Relaxed structures: ZrS2 on PbI2

In the stack, the two sheets are strained by up to about 3% to share a cell.

The stack (I18Pb9S26Zr13), relaxed in r2SCAN+rVV10:
66
Lattice="13.4801 0 0 -6.74 11.6741 0 0 0 24.1831" pbc="T T F"
I 0 2.594 6.966
I 4.494 2.594 6.966
I 8.988 2.595 6.966
I -2.248 6.486 6.965
I 2.247 6.484 6.965
I 6.739 6.485 6.966
I -4.494 10.378 6.966
I 0.001 10.378 6.964
I 4.493 10.376 6.965
Pb 8.983 -0.001 8.885
Pb 2.249 3.896 8.881
Pb 6.739 3.892 8.889
Pb 11.231 3.892 8.883
Pb -4.491 7.78 8.886
Pb 0.001 7.784 8.887
Pb 4.494 7.783 8.886
Pb -2.245 11.672 8.883
Pb 6.74 11.672 8.878
I 2.252 1.29 10.788
I 6.741 1.295 10.811
I 11.227 1.306 10.791
I 0.009 5.197 10.801
I 4.499 5.187 10.809
I 8.986 5.193 10.811
I -2.246 9.073 10.811
I 2.241 9.082 10.813
I 6.73 9.074 10.799
S 11.72 0.765 14.345
S 1.861 1.67 14.346
S 5.49 2.563 14.326
S 9.124 3.457 14.323
S -0.73 4.356 14.336
S 2.897 5.26 14.327
S 6.533 6.159 14.318
S -3.317 7.055 14.321
S 0.309 7.951 14.321
S 3.943 8.852 14.326
S 7.574 9.754 14.335
S -2.28 10.652 14.327
S 1.35 11.539 14.323
Zr 3.94 1.068 15.744
Zr 7.57 1.965 15.737
Zr 11.196 2.864 15.745
Zr 1.346 3.763 15.748
Zr 4.975 4.66 15.738
Zr 8.606 5.559 15.736
Zr -1.246 6.457 15.739
Zr 2.383 7.354 15.738
Zr 6.013 8.251 15.74
Zr -3.837 9.15 15.741
Zr -0.207 10.048 15.736
Zr 3.42 10.943 15.744
Zr 0.311 0.169 15.75
S 7.051 4.062 17.148
S 6.017 0.47 17.151
S 9.638 1.368 17.154
S -0.212 2.268 17.16
S 3.424 3.168 17.156
S -2.804 4.962 17.152
S 0.827 5.861 17.153
S 4.459 6.755 17.153
S 8.088 7.65 17.151
S -1.764 8.551 17.152
S 1.863 9.449 17.153
S 5.494 10.342 17.158
S -4.354 11.243 17.157
